Relaxed crystal structures

Li2GeSe3 (Cmc21), relaxed in HSE06:
{"group": "Cmc2_1", "cell": {"a": 12.346, "b": 7.145, "c": 6.509}, "sites": [["Li", "8b", 0.1661, 0.1526, 0], ["Ge", "4a", 0, 0.3348, 0.4814], ["Se", "4a", 0, 0.3458, 0.8592], ["Se", "8b", 0.1584, 0.188, 0.3862]]}

Li2BaGeSe4 (I-42m), relaxed in HSE06:
{"group": "I-42m", "cell": {"a": 6.989, "c": 8.449}, "sites": [["Ge", "2a", 0, 0, 0], ["Ba", "2b", 0, 0, 0.5], ["Li", "4d", 0, 0.5, 0.25], ["Se", "8i", 0.1939, 0.1939, 0.1624]]}

Li2GeTe3 (Cmc21), relaxed in HSE06:
{"group": "Cmc2_1", "cell": {"a": 13.377, "b": 7.723, "c": 7.106}, "sites": [["Li", "8b", 0.1658, 0.151, 0], ["Ge", "4a", 0, 0.3382, 0.4834], ["Te", "4a", 0, 0.3401, 0.8609], ["Te", "8b", 0.1601, 0.1883, 0.3826]]}

Li2GeTe3 (Imm2), relaxed in HSE06:
{"group": "Imm2", "cell": {"a": 13.17, "b": 4.273, "c": 6.432}, "sites": [["Ge", "2a", 0, 0, 0], ["Li", "4c", 0.3342, 0, 0.0371], ["Te", "2b", 0, 0.5, 0.2579], ["Te", "4c", 0.1635, 0, 0.7917]]}

Li2GePo3 (Cmc21), relaxed in HSE06:
{"group": "Cmc2_1", "cell": {"a": 13.796, "b": 7.936, "c": 7.366}, "sites": [["Li", "8b", 0.1657, 0.1451, 0], ["Ge", "4a", 0, 0.3424, 0.4824], ["Po", "4a", 0, 0.333, 0.859], ["Po", "8b", 0.1621, 0.1932, 0.379]]}

LiGeSbTe (Pmn21), relaxed in HSE06:
{"group": "Pmn2_1", "cell": {"a": 4.257, "b": 7.877, "c": 7.014}, "sites": [["Ge", "2a", 0, 0.0588, 0], ["Sb", "2a", 0, 0.1207, 0.3771], ["Li", "2a", 0, 0.4663, 0.5096], ["Te", "2a", 0, 0.3651, 0.8795]]}

Li2Ge2Te3 (Cm), relaxed in r2SCAN:
{"group": "Cm", "cell": {"a": 7.962, "b": 4.356, "c": 10.961, "beta": 105.13}, "sites": [["Te", "2a", 0, 0, 0], ["Te", "2a", 0.7626, 0, 0.3218], ["Te", "2a", 0.2084, 0, 0.6797], ["Ge", "2a", 0.4337, 0, 0.1554], ["Ge", "2a", 0.663, 0, 0.8432], ["Li", "2a", 0.1255, 0, 0.4098], ["Li", "2a", 0.8572, 0, 0.5865]]}

Li2Hg2GeTe5 (C2), relaxed in HSE06:
{"group": "I2", "cell": {"a": 9.946, "b": 6.394, "c": 10.129, "beta": 91.33}, "sites": [["Ge", "2a", 0, 0, 0], ["Hg", "4c", 0.2031, -0.0237, 0.4098], ["Li", "4c", 0.3946, 0.0251, 0.7896], ["Te", "4c", 0.0831, 0.2358, 0.1964], ["Te", "4c", 0.1961, 0.7828, 0.909], ["Te", "2b", 0, 0.7268, 0.5]]}

Li2Hg2GeTe5 (P1), relaxed in r2SCAN:
{"group": "P1", "cell": {"a": 7.821, "b": 7.771, "c": 6.427, "alpha": 65.49, "beta": 65.4, "gamma": 80.43}, "sites": [["Ge", "1a", 0, 0, 0], ["Hg", "1a", 0.6056, 0.2007, 0.5463], ["Hg", "1a", 0.2044, 0.4027, 0.2226], ["Li", "1a", 0.3944, 0.8173, 0.3907], ["Li", "1a", 0.8167, 0.6048, 0.806], ["Te", "1a", 0.286, 0.1049, 0.0333], ["Te", "1a", 0.7189, 0.8803, 0.428], ["Te", "1a", 0.1063, 0.722, 0.8527], ["Te", "1a", 0.8882, 0.2857, 0.6863], ["Te", "1a", 0.5095, 0.5293, 0.2319]]}

Li2Zn2GeTe5 (C2), relaxed in r2SCAN:
{"group": "I2", "cell": {"a": 9.518, "b": 6.245, "c": 9.994, "beta": 92.89}, "sites": [["Ge", "2a", 0, 0, 0], ["Zn", "4c", 0.1989, -0.0017, 0.3989], ["Li", "4c", 0.3999, 0.0272, 0.7998], ["Te", "4c", 0.0996, 0.2481, 0.196], ["Te", "4c", 0.2018, 0.7679, 0.9142], ["Te", "2b", 0, 0.7799, 0.5]]}

Li2Hg2GeSe5 (C2), relaxed in r2SCAN:
{"group": "I2", "cell": {"a": 9.298, "b": 5.944, "c": 9.336, "beta": 90.72}, "sites": [["Ge", "2a", 0, 0, 0], ["Hg", "4c", 0.2015, -0.0258, 0.4158], ["Li", "4c", 0.3938, 0.0212, 0.7885], ["Se", "4c", 0.0782, 0.2326, 0.1943], ["Se", "4c", 0.1914, 0.7876, 0.9067], ["Se", "2b", 0, 0.7118, 0.5]]}

Li2Hg2GePo5 (C2), relaxed in HSE06:
{"group": "I2", "cell": {"a": 10.131, "b": 6.652, "c": 10.392, "beta": 90.07}, "sites": [["Ge", "2a", 0, 0, 0], ["Hg", "4c", 0.213, -0.0427, 0.4129], ["Li", "4c", 0.3966, 0.0418, 0.7785], ["Po", "4c", 0.0766, 0.2255, 0.2051], ["Po", "4c", 0.2081, 0.7873, 0.9145], ["Po", "2b", 0, 0.7148, 0.5]]}

Li2HgGeTe4 (Pm), relaxed in r2SCAN:
{"group": "Pm", "cell": {"a": 7.985, "b": 4.402, "c": 7.332, "beta": 90.2}, "sites": [["Ge", "1a", 0.333, 0, 0], ["Hg", "1a", 0.6609, 0, 0.4702], ["Li", "1b", 0.1727, 0.5, 0.488], ["Li", "1b", 0.7982, 0.5, 0.0163], ["Te", "1a", 0.3248, 0, 0.3519], ["Te", "1a", 0.6306, 0, 0.8709], ["Te", "1b", 0.1641, 0.5, 0.8757], ["Te", "1b", 0.852, 0.5, 0.3808]]}

Li2Cd2GePo5 (C2), relaxed in HSE06:
{"group": "I2", "cell": {"a": 10.153, "b": 6.626, "c": 10.43, "beta": 90.61}, "sites": [["Ge", "2a", 0, 0, 0], ["Cd", "4c", 0.2034, -0.0203, 0.4024], ["Li", "4c", 0.3924, 0.0412, 0.7884], ["Po", "4c", 0.0781, 0.2389, 0.1995], ["Po", "4c", 0.2034, 0.7842, 0.9115], ["Po", "2b", 0, 0.7291, 0.5]]}
